Relaxed structures from a DFT study of an O vacancy holding one H in amorphous In-Ga oxide (In:Ga = 1:1)

They can include metastable forms and reference structures, such as a clean host or a free molecule. Learned potentials proposed many of the starting structures, and made any amorphous part.

A periodic cell (Ga36HIn36O107, charge +1), relaxed in r2SCAN:
180
Lattice="13.1988 0 0 0 13.1988 0 0 0 13.1988" pbc="T T T"
O 6.287 3.493 0.071
Ga 7.473 12.237 0.093
O 0.603 3.855 0.235
In 4.832 10.066 0.249
In 6.916 7.537 0.341
In 12.364 9.725 0.252
Ga 10.49 12.947 0.381
Ga 6.034 1.645 0.503
Ga 5.021 4.708 0.563
O 2.297 6.143 0.641
O 8.955 6.931 0.67
O 3.013 9.027 0.742
O 11.823 11.749 0.878
O 1.535 11.883 1.049
In 12.394 5.068 1.077
O 11.008 3.486 1.183
O 12.995 1.195 1.277
In 8.967 2.879 1.276
O 6.523 9.264 1.389
O 5.773 6.104 1.544
O 9.772 0.92 1.592
O 4.796 0.93 1.725
O 4.031 11.169 1.746
Ga 0.007 12.621 1.732
O 3.835 4.002 1.828
O 12.002 6.918 1.821
O 10.695 9.287 1.811
O 0.534 9.425 1.841
Ga 10.203 7.51 1.892
Ga 2.312 10.31 1.94
O 7.121 12.204 1.892
O 7.232 1.982 2.111
Ga 11.992 2.386 2.29
Ga 4.009 2.301 2.615
In 2.851 5.885 2.633
O 13.063 3.799 2.921
O 8.36 4.218 2.886
Ga 13.158 7.997 2.883
In 5.265 12.282 2.911
Ga 6.949 9.308 3.13
In 8.353 0.286 3.157
O 2.387 1.791 3.326
Ga 5.866 6.305 3.425
O 1.125 6.749 3.515
O 13.011 12.355 3.512
O 9.856 6.867 3.583
O 4.215 7.116 3.634
In 10.639 10.299 3.635
Ga 6.948 3.114 3.66
O 10.003 12.276 3.685
O 11.427 1.652 3.812
Ga 1.304 3.216 3.834
O 7.092 7.59 3.802
O 2.404 10.127 3.8
O 5.16 2.538 4.048
Ga 9.377 5.149 4.058
O 8.572 9.747 4.128
O 5.687 10.184 4.128
O 2.536 4.53 4.257
O 12.436 9.008 4.261
Ga 11.501 13.072 4.421
O 6.156 4.837 4.545
O 8.057 1.919 4.625
O 7 12.527 4.607
O 4.249 12.915 4.631
In 0.642 10.81 4.713
In 3.992 8.973 4.761
O 10.588 4.256 5.094
In 2.498 0.752 5.2
In 8.761 7.819 5.2
O 0.815 2.321 5.426
In 4.296 3.782 5.504
O 11.642 11.065 5.47
In 11.934 2.654 5.604
In 1.42 6.212 5.551
O 8.512 5.801 5.697
In 7.471 10.752 5.721
Ga 5.648 13.052 5.784
O 2.582 7.955 5.887
O 1.349 12.447 5.906
O 11.494 0.55 6.119
O 0.054 4.689 6.349
Ga 7.779 1.88 6.438
Ga 6.903 5.224 6.513
O 10.265 8.299 6.543
In 12.143 9.059 6.479
O 3.258 2.173 6.583
O 6.015 1.364 6.716
O 2.917 5.038 6.729
O 5.473 6.721 6.671
O 4.972 9.525 6.683
O 0.816 10.068 6.738
Ga 9.773 4.359 6.765
O 7.65 8.839 6.832
O 8.12 3.598 6.914
O 5.534 4.137 7.133
O 0.206 7.405 7.061
In 1.588 3.384 7.233
O 9.042 11.287 7.173
O 6.286 11.818 7.17
In 11.016 12.111 7.268
O 3.708 12.557 7.409
O 11.026 3.058 7.451
Ga 6.024 8.248 7.519
Ga 1.869 8.652 7.484
Ga 1.878 11.656 7.475
O 8.773 0.892 7.631
Ga 4.031 6.113 7.72
Ga 4.67 10.967 7.843
In 12.39 5.775 7.977
O 10.316 5.557 8.065
In 4.514 1.19 8.233
In 9.379 9.339 8.181
O 2.919 10.206 8.156
O 11.476 10.219 8.272
O 7.275 5.602 8.41
Ga 10.223 1.769 8.452
O 2.877 7.364 8.476
In 7.831 12.406 8.659
O 11.287 0.305 8.917
O 1.04 2.013 8.864
O 0.966 4.794 8.919
Ga 5.872 4.213 8.983
O 0.955 12.088 9.046
Ga 8.861 6.122 9.085
O 4.419 2.984 9.197
O 4.602 5.543 9.408
O 5.89 8.186 9.352
O 1.089 9.002 9.488
O 6.26 0.377 9.629
O 9.345 7.802 9.627
O 8.236 10.484 9.685
O 4.957 10.82 9.733
Ga 1.527 0.478 9.818
In 1.49 6.828 9.907
O 12.578 6.767 9.886
In 12.852 10.501 9.891
O 3.353 0.58 9.975
O 9.574 2.527 9.994
Ga 0.693 3.403 10.056
In 2.944 9.797 10.261
O 8.887 13.028 10.419
O 6.746 3.422 10.45
Ga 10.718 13.135 10.63
In 6.57 9.664 10.683
In 7.778 1.573 10.785
O 8.948 5.408 10.832
In 4.954 6.914 10.855
O 11.186 11.353 10.856
O 12.344 3.119 10.972
In 4.848 12.646 11.041
In 3.974 2.675 11.144
In 10.467 3.931 11.313
O 2.949 7.804 11.252
O 1.906 3.03 11.407
H 1.421 5.637 11.415
In 9.525 10.331 11.464
O 0.993 0.287 11.618
Ga 12.234 7.164 11.617
In 9.426 7.22 11.81
O 3.235 11.255 11.787
Ga 7.383 4.421 11.87
O 0.459 10.527 11.88
O 11.058 8.664 11.97
O 8.114 8.873 12.012
O 6.503 6.034 12.064
O 5.42 8.538 12.137
O 11.197 0.793 12.19
O 4.837 1.209 12.241
O 3.918 4.601 12.24
O 6.175 11.351 12.254
O 11.308 5.729 12.354
Ga 1.579 11.88 12.395
In 13.152 1.927 12.527
O 8.822 3.415 12.503
Ga 2.06 4.642 12.611
O 0.33 7.864 12.663
O 7.431 0.819 12.761
Ga 2.124 7.786 12.986
O 9.204 11.694 13.027

A periodic cell (Ga36HIn36O107, charge +1), relaxed in HSE06:
180
Lattice="13.1988 0 0 0 13.1988 0 0 0 13.1988" pbc="T T T"
O 6.264 3.49 0.068
Ga 7.457 12.253 0.075
O 0.585 3.858 0.227
In 12.371 9.722 0.248
In 6.927 7.517 0.341
In 4.867 10.043 0.273
Ga 10.475 12.934 0.376
Ga 6.019 1.649 0.499
Ga 5.004 4.699 0.581
O 2.317 6.147 0.65
O 8.965 6.954 0.66
O 3.026 9.039 0.716
O 11.808 11.738 0.871
O 1.518 11.871 1.027
In 12.373 5.055 1.067
O 11.017 3.468 1.225
O 12.996 1.181 1.26
In 8.981 2.869 1.303
O 6.535 9.233 1.398
O 5.792 6.088 1.546
O 9.731 0.894 1.578
O 4.782 0.962 1.734
O 4.03 11.177 1.717
Ga 13.193 12.606 1.716
O 12.005 6.895 1.833
O 10.714 9.271 1.831
O 0.541 9.402 1.819
O 3.832 4.019 1.864
Ga 10.212 7.5 1.896
Ga 2.313 10.307 1.915
O 7.083 12.229 1.871
O 7.229 1.99 2.108
Ga 12.046 2.388 2.301
Ga 4.002 2.32 2.645
In 2.839 5.889 2.65
O 13.101 3.797 2.917
O 8.382 4.191 2.918
Ga 13.159 7.995 2.882
In 5.236 12.294 2.891
In 8.332 0.267 3.146
Ga 6.934 9.293 3.147
O 2.391 1.815 3.381
Ga 5.867 6.298 3.429
O 1.133 6.764 3.532
O 12.993 12.319 3.491
O 9.845 6.854 3.579
O 4.218 7.115 3.623
In 10.633 10.291 3.634
Ga 6.952 3.104 3.668
O 9.988 12.26 3.666
O 11.463 1.622 3.798
O 7.087 7.584 3.819
O 2.403 10.126 3.775
Ga 1.305 3.238 3.889
O 5.157 2.568 4.065
Ga 9.391 5.138 4.078
O 8.565 9.737 4.13
O 5.657 10.169 4.109
O 2.541 4.55 4.285
O 12.449 9.024 4.253
Ga 11.49 13.039 4.403
O 8.032 1.882 4.625
O 6.167 4.844 4.558
O 7.003 12.495 4.602
O 4.265 12.934 4.621
In 3.982 8.973 4.749
In 0.656 10.814 4.698
O 10.606 4.234 5.101
In 2.524 0.766 5.226
In 8.762 7.812 5.198
O 0.788 2.352 5.468
In 4.306 3.795 5.532
O 11.628 11.065 5.457
In 11.902 2.592 5.612
In 1.435 6.231 5.564
O 8.532 5.804 5.707
In 7.504 10.755 5.724
Ga 5.66 13.03 5.78
O 2.585 7.966 5.887
O 1.377 12.451 5.879
O 11.467 0.519 6.099
Ga 7.767 1.877 6.439
O 0.087 4.755 6.373
Ga 6.921 5.215 6.523
O 10.263 8.336 6.521
In 12.144 9.079 6.461
O 3.246 2.193 6.599
O 6.011 1.338 6.718
O 2.936 5.041 6.749
O 5.486 6.711 6.705
O 4.959 9.519 6.681
O 0.821 10.086 6.716
Ga 9.796 4.35 6.771
O 7.653 8.849 6.821
O 8.141 3.594 6.88
O 5.56 4.121 7.147
O 0.204 7.451 7.068
In 1.574 3.416 7.244
O 9.044 11.29 7.183
O 6.293 11.798 7.161
In 11.011 12.102 7.266
O 11.009 3.022 7.448
O 3.718 12.563 7.401
Ga 6.028 8.258 7.509
Ga 1.863 8.665 7.48
Ga 1.876 11.663 7.461
O 8.742 0.899 7.651
Ga 4.037 6.119 7.741
Ga 4.667 10.966 7.834
In 12.414 5.821 7.986
O 10.351 5.55 8.062
O 2.912 10.218 8.147
In 4.516 1.197 8.232
In 9.383 9.342 8.174
O 11.487 10.226 8.253
O 7.31 5.584 8.412
Ga 10.196 1.761 8.472
O 2.864 7.365 8.474
In 7.821 12.396 8.657
O 11.257 0.293 8.91
O 1.03 2.037 8.866
O 0.954 4.806 8.941
Ga 5.892 4.217 8.999
O 0.941 12.109 9.019
Ga 8.892 6.122 9.08
O 4.471 2.966 9.235
O 5.905 8.201 9.346
O 4.626 5.55 9.42
O 1.099 9.027 9.494
O 6.246 0.354 9.628
O 9.364 7.808 9.604
O 8.231 10.482 9.682
O 4.95 10.813 9.726
Ga 1.516 0.491 9.801
O 12.601 6.79 9.898
In 1.5 6.851 9.92
In 12.852 10.515 9.875
O 3.341 0.589 9.956
O 9.568 2.51 10.025
Ga 0.668 3.414 10.065
In 2.951 9.802 10.244
O 6.799 3.43 10.45
O 8.868 13.03 10.404
Ga 10.696 13.117 10.624
In 6.57 9.676 10.679
In 7.747 1.555 10.76
O 8.982 5.427 10.826
In 4.988 6.938 10.839
O 11.155 11.331 10.813
O 12.325 3.123 10.989
In 4.822 12.641 11.032
In 3.934 2.653 11.152
O 2.973 7.812 11.242
In 10.45 3.933 11.321
O 1.884 3.033 11.406
H 1.431 5.652 11.423
In 9.518 10.321 11.461
O 0.985 0.298 11.6
Ga 12.245 7.162 11.631
O 3.195 11.274 11.733
In 9.433 7.225 11.805
Ga 7.375 4.412 11.898
O 0.409 10.556 11.87
O 11.06 8.649 11.99
O 8.121 8.866 11.989
O 6.508 6.035 12.057
O 5.443 8.54 12.136
O 11.196 0.759 12.182
O 4.817 1.195 12.234
O 3.898 4.55 12.271
O 6.154 11.35 12.253
O 11.328 5.724 12.358
Ga 1.557 11.885 12.372
In 13.14 1.919 12.517
O 8.84 3.491 12.564
Ga 2.052 4.639 12.625
O 0.356 7.873 12.645
O 7.407 0.83 12.738
Ga 2.144 7.779 12.979
O 9.181 11.696 13.004

A periodic cell (Ga36HIn36O107, charge -1), relaxed in r2SCAN:
180
Lattice="13.1988 0 0 0 13.1988 0 0 0 13.1988" pbc="T T T"
O 6.381 3.512 0.095
Ga 7.515 12.337 0.095
In 12.401 9.707 0.208
In 4.842 10.105 0.239
In 6.943 7.575 0.294
Ga 10.582 13.016 0.37
Ga 6.045 1.69 0.49
O 0.934 3.629 0.488
Ga 5.088 4.748 0.51
O 2.379 6.13 0.647
O 8.97 6.991 0.599
O 3.055 9.023 0.797
O 11.884 11.75 0.827
In 8.879 3.017 1.126
O 1.597 11.875 1.099
O 10.978 3.596 1.184
O 12.878 1.152 1.295
In 12.654 4.905 1.327
O 6.531 9.286 1.403
O 9.921 1.093 1.574
O 5.822 6.151 1.552
O 4.834 0.988 1.732
Ga 0.042 12.6 1.741
O 12.046 6.845 1.818
Ga 10.247 7.478 1.824
O 10.785 9.249 1.828
O 4.081 11.17 1.806
O 0.565 9.449 1.864
O 7.187 12.305 1.892
O 4.038 4.085 1.953
Ga 2.38 10.268 2.022
O 7.299 2.001 2.139
Ga 11.671 2.232 2.233
Ga 4.051 2.353 2.646
In 2.899 5.857 2.645
O 8.342 4.275 2.821
Ga 13.146 7.999 2.863
In 5.329 12.337 2.907
O 12.923 3.626 3.027
Ga 6.939 9.292 3.143
In 8.427 0.386 3.18
O 2.429 1.749 3.298
Ga 5.881 6.296 3.422
O 1.137 6.75 3.507
O 9.875 6.896 3.531
O 13.089 12.366 3.531
In 10.629 10.289 3.615
O 10.052 12.297 3.596
Ga 6.966 3.161 3.665
O 4.222 7.09 3.695
Ga 1.283 3.121 3.78
O 7.091 7.585 3.833
O 11.322 1.597 3.863
O 2.464 9.993 3.882
Ga 9.41 5.17 3.977
O 5.192 2.526 4.1
O 8.583 9.758 4.1
O 2.471 4.475 4.227
O 5.73 10.157 4.22
O 12.47 9.016 4.268
Ga 11.545 13.021 4.456
O 6.174 4.835 4.574
O 7.021 12.596 4.554
O 4.276 12.918 4.634
O 8.058 2.038 4.705
In 0.688 10.773 4.71
O 10.608 4.279 5.034
In 4.052 8.86 4.953
In 2.485 0.685 5.183
In 8.777 7.822 5.185
O 0.822 2.243 5.398
O 11.64 11.1 5.431
In 11.947 2.691 5.545
In 1.376 6.133 5.525
In 4.327 3.766 5.559
O 8.559 5.775 5.593
In 7.428 10.77 5.684
Ga 5.691 13.105 5.763
O 1.392 12.362 5.94
O 11.558 0.558 6.134
O 2.709 7.717 6.179
O 0.045 4.65 6.333
Ga 7.708 2.043 6.515
Ga 6.921 5.284 6.505
O 5.37 6.734 6.538
O 10.265 8.342 6.515
In 12.141 9.089 6.465
O 3.266 2.101 6.569
O 5.969 1.411 6.738
Ga 9.822 4.456 6.718
O 2.937 4.958 6.718
O 0.906 9.978 6.717
O 7.678 8.918 6.773
O 5.006 9.402 6.821
O 0.132 7.38 6.99
O 8.163 3.736 7.063
O 9.002 11.382 7.134
O 6.25 11.85 7.103
In 1.589 3.276 7.201
O 5.645 4.088 7.176
In 10.979 12.175 7.27
O 11.021 3.09 7.386
Ga 3.811 6.398 7.514
Ga 1.909 11.533 7.533
O 3.672 12.441 7.476
O 8.705 0.952 7.606
Ga 6.227 8.038 7.569
Ga 1.669 8.523 7.719
Ga 4.686 10.862 7.925
O 7.424 6.39 7.969
O 10.392 5.579 8.094
In 12.499 5.77 8.068
In 9.372 9.451 8.128
In 4.449 1.109 8.244
O 11.43 10.303 8.197
Ga 10.162 1.833 8.371
O 2.935 10.113 8.416
O 2.606 7.199 8.669
In 7.743 12.444 8.654
O 0.932 1.809 8.806
O 0.953 4.515 8.829
O 11.227 0.403 8.897
Ga 5.439 4.114 8.995
Ga 8.92 6.345 8.961
O 0.903 12.017 9.043
O 4.056 2.934 9.2
O 4.588 5.708 9.261
O 5.915 8.268 9.376
O 0.78 9.016 9.393
O 6.223 0.543 9.587
O 9.55 7.944 9.576
O 8.326 10.567 9.694
O 5.347 11.053 9.652
Ga 1.476 0.368 9.844
O 9.505 2.618 9.896
In 12.699 10.524 9.904
O 3.313 0.498 10.021
Ga 0.52 3.18 9.975
O 12.911 6.494 10.016
In 1.837 6.072 10.233
O 6.586 3.503 10.334
O 8.823 13.139 10.403
In 2.435 9.73 10.469
Ga 10.656 0.077 10.612
In 7.721 1.69 10.749
O 8.659 5.568 10.654
In 6.63 9.736 10.684
In 4.915 7.062 10.786
O 11.191 11.528 10.853
In 4.907 12.611 11.017
O 12.265 3.205 11.057
In 10.358 4.085 11.111
In 3.77 2.473 11.195
O 2.948 7.861 11.338
O 1.719 2.863 11.355
In 9.568 10.424 11.505
O 1.001 0.242 11.675
Ga 7.307 4.548 11.693
In 9.555 7.384 11.705
Ga 12.583 6.674 11.797
O 0.668 10.522 11.782
O 3.332 11.22 11.811
O 10.949 5.891 12.011
O 8.123 8.913 11.984
O 11.042 8.952 11.977
O 6.215 5.981 12.138
O 5.473 8.6 12.141
O 11.209 0.881 12.173
O 4.883 1.146 12.237
O 8.757 3.522 12.336
O 3.87 4.271 12.35
O 6.234 11.409 12.303
Ga 2.03 4.641 12.533
Ga 1.693 11.903 12.453
In 0.009 1.969 12.582
O 0.344 7.985 12.657
O 7.491 0.927 12.765
H 13.186 5.524 12.801
Ga 2.129 7.783 13.056
O 9.249 11.81 13.051

A periodic cell (Ga36HIn36O107, charge -1), relaxed in HSE06:
180
Lattice="13.1988 0 0 0 13.1988 0 0 0 13.1988" pbc="T T T"
O 6.347 3.516 0.074
Ga 7.507 12.355 0.058
In 12.414 9.706 0.206
In 6.95 7.563 0.304
In 4.873 10.093 0.26
O 0.896 3.638 0.439
Ga 10.574 13.01 0.365
Ga 6.034 1.706 0.468
Ga 5.07 4.751 0.514
O 8.978 7.008 0.611
O 2.384 6.141 0.661
O 3.068 9.038 0.781
O 11.88 11.741 0.806
O 1.596 11.867 1.079
In 8.915 2.994 1.159
O 11.001 3.576 1.195
O 12.889 1.135 1.268
In 12.644 4.916 1.294
O 6.536 9.261 1.421
O 9.897 1.067 1.57
O 5.836 6.135 1.557
O 4.809 1.048 1.721
Ga 0.038 12.582 1.724
O 12.053 6.841 1.833
Ga 10.254 7.477 1.842
O 0.575 9.439 1.848
O 4.099 11.174 1.803
O 7.146 12.347 1.849
O 10.8 9.242 1.869
O 4.014 4.116 1.96
Ga 2.39 10.267 2.012
O 7.295 2.01 2.127
Ga 11.757 2.254 2.24
Ga 4.033 2.397 2.662
In 2.893 5.88 2.661
O 8.38 4.24 2.853
Ga 13.149 8.01 2.868
In 5.297 12.419 2.857
O 12.963 3.646 2.99
In 8.404 0.36 3.157
Ga 6.935 9.255 3.163
O 2.424 1.79 3.342
Ga 5.893 6.28 3.428
O 1.151 6.781 3.528
O 9.892 6.877 3.544
O 13.068 12.32 3.508
In 10.612 10.286 3.632
O 10.031 12.288 3.584
Ga 6.979 3.148 3.669
O 4.241 7.082 3.7
O 11.391 1.573 3.84
Ga 1.278 3.161 3.831
O 7.127 7.548 3.823
O 2.476 9.991 3.869
Ga 9.435 5.156 4.001
O 5.185 2.568 4.099
O 8.577 9.74 4.113
O 2.472 4.507 4.246
O 12.499 9.04 4.273
O 5.735 10.074 4.269
Ga 11.536 12.991 4.432
O 6.991 12.552 4.518
O 6.201 4.835 4.594
O 4.276 12.949 4.608
O 8.036 1.986 4.697
In 0.713 10.771 4.697
In 4.059 8.844 4.968
O 10.624 4.239 5.05
In 2.498 0.71 5.196
In 8.79 7.808 5.194
O 0.794 2.281 5.431
O 11.608 11.1 5.422
In 1.383 6.161 5.536
In 11.911 2.618 5.574
In 4.344 3.772 5.59
O 8.593 5.769 5.612
In 7.402 10.735 5.685
Ga 5.69 13.081 5.746
O 1.416 12.371 5.908
O 11.516 0.529 6.109
O 2.709 7.725 6.186
O 0.07 4.713 6.359
Ga 7.699 2.022 6.509
Ga 6.943 5.27 6.516
O 10.271 8.371 6.505
In 12.142 9.119 6.455
O 3.251 2.122 6.578
O 5.371 6.724 6.573
O 5.959 1.39 6.719
Ga 9.84 4.441 6.731
O 2.955 4.959 6.731
O 0.917 10.002 6.705
O 7.683 8.898 6.781
O 4.998 9.387 6.85
O 8.175 3.715 7.031
O 0.126 7.425 6.995
O 8.973 11.366 7.144
O 6.246 11.838 7.086
In 1.578 3.315 7.207
O 5.664 4.082 7.197
In 10.928 12.172 7.255
O 11.004 3.055 7.401
Ga 3.811 6.398 7.537
Ga 1.915 11.547 7.517
O 3.681 12.442 7.463
O 8.679 0.945 7.623
Ga 6.233 8.029 7.584
Ga 1.663 8.539 7.721
Ga 4.682 10.857 7.932
O 7.445 6.373 7.976
O 10.415 5.573 8.093
In 12.514 5.817 8.072
In 9.374 9.443 8.132
In 4.454 1.11 8.237
O 11.427 10.322 8.178
Ga 10.127 1.824 8.403
O 2.93 10.134 8.431
O 2.589 7.199 8.669
In 7.721 12.417 8.657
O 0.924 1.832 8.8
O 0.939 4.527 8.843
O 11.187 0.38 8.892
Ga 5.445 4.123 9.014
Ga 8.94 6.335 8.969
O 0.897 12.054 9.007
O 4.093 2.918 9.222
O 4.585 5.711 9.284
O 5.934 8.259 9.393
O 0.773 9.055 9.379
O 6.209 0.531 9.572
O 9.562 7.937 9.576
O 5.38 11.061 9.642
O 8.334 10.551 9.706
Ga 1.478 0.391 9.827
O 9.483 2.618 9.928
In 12.713 10.578 9.861
O 3.312 0.496 9.998
Ga 0.507 3.189 9.978
O 12.93 6.524 10.013
In 1.837 6.075 10.236
O 6.611 3.512 10.338
O 8.799 13.14 10.381
In 2.417 9.725 10.472
Ga 10.627 0.041 10.609
In 7.688 1.675 10.713
O 8.671 5.563 10.661
In 6.636 9.733 10.688
In 4.93 7.071 10.796
O 11.168 11.493 10.826
In 4.888 12.602 11.003
O 12.25 3.193 11.055
In 10.348 4.074 11.145
In 3.753 2.466 11.2
O 1.713 2.85 11.339
O 2.966 7.875 11.335
In 9.574 10.387 11.519
O 1.002 0.246 11.655
Ga 7.308 4.542 11.717
In 9.548 7.363 11.713
Ga 12.577 6.718 11.783
O 0.652 10.542 11.755
O 3.313 11.225 11.775
O 10.963 5.895 11.989
O 8.126 8.894 11.976
O 11.028 8.924 12.031
O 6.219 5.987 12.14
O 11.206 0.846 12.156
O 4.862 1.131 12.223
O 5.49 8.604 12.151
O 6.218 11.409 12.298
O 8.771 3.581 12.405
O 3.852 4.255 12.362
Ga 1.688 11.906 12.432
Ga 2.024 4.653 12.528
In 0.006 1.959 12.56
O 0.364 8.005 12.644
O 7.465 0.941 12.726
H 13.194 5.57 12.805
O 9.235 11.814 13.02
Ga 2.145 7.784 13.052

A periodic cell (Ga36HIn36O107, charge +1), relaxed in r2SCAN:
180
Lattice="13.1988 0 0 0 13.1988 0 0 0 13.1988" pbc="T T T"
O 6.324 3.479 0.043
Ga 7.451 12.193 0.092
O 0.572 3.827 0.248
In 4.795 10.021 0.232
In 6.874 7.507 0.38
In 12.189 9.844 0.362
Ga 10.44 12.965 0.392
Ga 6.053 1.629 0.479
Ga 5.048 4.692 0.469
O 2.316 6.068 0.741
O 8.913 6.906 0.714
O 2.999 8.915 0.759
In 12.378 5.148 0.872
O 11.783 11.82 0.975
O 1.467 11.793 1.056
O 11.044 3.545 1.201
O 13.032 1.239 1.288
In 9.019 2.89 1.279
O 3.61 3.65 1.273
O 6.49 9.24 1.402
O 9.752 0.926 1.612
O 5.665 6.031 1.588
O 4.827 0.818 1.671
O 11.98 6.954 1.728
O 0.52 9.228 1.683
O 3.978 11.097 1.738
Ga 0.025 12.68 1.758
Ga 10.172 7.519 1.904
O 10.619 9.316 1.876
Ga 2.261 10.229 1.916
O 7.125 12.151 1.896
O 7.248 1.985 2.065
Ga 12.111 2.515 2.298
Ga 3.929 2.19 2.453
In 2.788 6.151 2.732
O 13.154 3.905 2.937
O 8.403 4.216 2.888
Ga 13.08 7.979 2.902
In 5.251 12.207 2.883
In 8.322 0.28 3.146
Ga 6.952 9.308 3.134
O 2.351 1.74 3.289
Ga 5.868 6.317 3.452
O 13.02 12.396 3.535
Ga 6.945 3.128 3.59
O 9.908 6.863 3.601
O 4.269 7.238 3.644
O 1.034 6.779 3.657
In 10.6 10.343 3.698
O 10.009 12.329 3.713
O 11.512 1.745 3.804
O 5.103 2.67 3.806
Ga 1.391 3.266 3.801
O 7.133 7.578 3.766
O 2.327 10.086 3.775
O 2.725 4.519 4.03
Ga 9.427 5.136 4.071
O 5.669 10.201 4.095
O 12.41 9.067 4.229
O 8.552 9.746 4.167
Ga 11.505 13.171 4.382
O 6.188 4.849 4.539
O 8.002 1.922 4.595
O 7.036 12.483 4.603
O 4.279 12.93 4.599
In 0.629 10.855 4.747
In 3.986 9.037 4.796
O 10.66 4.295 5.129
In 2.518 0.756 5.188
In 8.784 7.806 5.213
O 0.897 2.456 5.445
In 4.331 3.779 5.428
O 11.637 11.061 5.501
In 12.011 2.689 5.653
O 8.534 5.791 5.689
In 1.361 6.242 5.693
Ga 5.696 13.073 5.733
In 7.421 10.701 5.767
O 2.604 7.978 5.901
O 1.367 12.474 5.931
O 11.531 0.573 6.104
Ga 7.8 1.889 6.423
O 3.333 2.15 6.534
Ga 6.913 5.221 6.482
In 12.133 9.108 6.492
O 2.958 5.054 6.578
O 10.284 8.271 6.568
O 5.094 9.559 6.648
O 6.031 1.381 6.667
O 0.125 4.737 6.689
O 5.448 6.717 6.665
Ga 9.811 4.357 6.79
O 0.828 10.097 6.757
O 8.155 3.596 6.914
O 7.67 8.782 6.872
O 5.565 4.107 7.073
O 0.185 7.483 7.057
O 9.028 11.251 7.179
O 6.293 11.865 7.169
In 10.986 12.129 7.245
In 1.709 3.337 7.332
O 3.707 12.549 7.407
O 11.02 3.035 7.455
Ga 6.026 8.205 7.546
Ga 1.886 8.666 7.491
Ga 1.889 11.652 7.505
O 8.788 0.86 7.596
Ga 3.986 6.096 7.708
Ga 4.708 10.984 7.818
O 10.29 5.551 8.117
O 2.996 10.182 8.086
In 4.553 1.136 8.213
In 12.324 5.981 8.154
In 9.396 9.316 8.207
O 11.455 10.248 8.276
Ga 10.231 1.738 8.437
O 7.265 5.615 8.377
O 2.734 7.253 8.464
In 7.842 12.385 8.662
O 11.27 0.262 8.911
Ga 5.925 4.197 8.925
O 0.902 1.958 8.99
H 2.214 4.015 8.953
Ga 8.829 6.118 9.101
O 0.977 12.027 9.093
O 4.546 2.921 9.155
O 4.638 5.505 9.347
O 5.765 8.173 9.371
O 1.224 9.125 9.495
O 6.266 0.347 9.625
O 12.295 7.526 9.708
O 9.247 7.803 9.682
O 8.212 10.455 9.696
O 4.988 10.84 9.725
O 0.33 5.237 9.752
Ga 1.49 0.444 9.859
In 12.827 10.404 9.906
O 3.336 0.583 9.973
O 9.564 2.484 9.972
In 1.334 7.055 10.033
Ga 0.799 3.495 10.099
In 3.106 9.774 10.214
O 6.786 3.421 10.429
O 8.888 12.989 10.425
Ga 10.72 13.088 10.626
In 6.561 9.598 10.691
In 7.77 1.546 10.775
O 8.932 5.368 10.824
In 4.91 6.775 10.906
O 11.189 11.305 10.893
O 12.38 3.042 10.991
In 3.99 2.714 11.069
In 4.83 12.661 11.057
In 10.503 3.875 11.245
O 3.014 7.776 11.239
O 1.982 3.059 11.537
Ga 12.107 7.24 11.479
In 9.494 10.315 11.468
O 0.983 0.184 11.665
In 9.364 7.175 11.85
O 3.22 11.192 11.803
Ga 7.443 4.393 11.851
O 0.379 10.36 11.969
O 3.956 4.802 12.131
O 6.546 6.002 12.107
O 8.101 8.863 12.051
O 11.178 0.749 12.19
O 4.855 1.261 12.202
O 11.242 5.764 12.226
O 0.595 7.183 12.157
O 5.417 8.476 12.155
O 11.029 8.657 12.161
O 6.141 11.322 12.257
Ga 1.526 11.744 12.392
In 13.139 1.864 12.502
O 8.878 3.381 12.493
O 7.427 0.768 12.741
Ga 2.164 7.668 12.963
O 9.196 11.664 13.049
Ga 2.318 4.281 13.102
